Relaxed crystal structures

Cd2AuAlSe4 (I-42m), relaxed in r2SCAN+rVV10:
{"group": "I-42m", "cell": {"a": 5.986, "c": 11.638}, "sites": [["Au", "2a", 0, 0, 0], ["Cd", "4d", 0, 0.5, 0.25], ["Al", "2b", 0, 0, 0.5], ["Se", "8i", 0.2339, 0.2339, 0.3843]]}

Hg2AuAlSe4 (I-42m), relaxed in r2SCAN+rVV10:
{"group": "I-42m", "cell": {"a": 5.988, "c": 11.773}, "sites": [["Au", "2a", 0, 0, 0], ["Hg", "4d", 0, 0.5, 0.25], ["Al", "2b", 0, 0, 0.5], ["Se", "8i", 0.2358, 0.2358, 0.3864]]}

Hg2AuAlSe4 (I-42m), relaxed in r2SCANh:
{"group": "I-42m", "cell": {"a": 6.009, "c": 11.793}, "sites": [["Au", "2a", 0, 0, 0], ["Hg", "4d", 0, 0.5, 0.25], ["Al", "2b", 0, 0, 0.5], ["Se", "8i", 0.2348, 0.2348, 0.386]]}
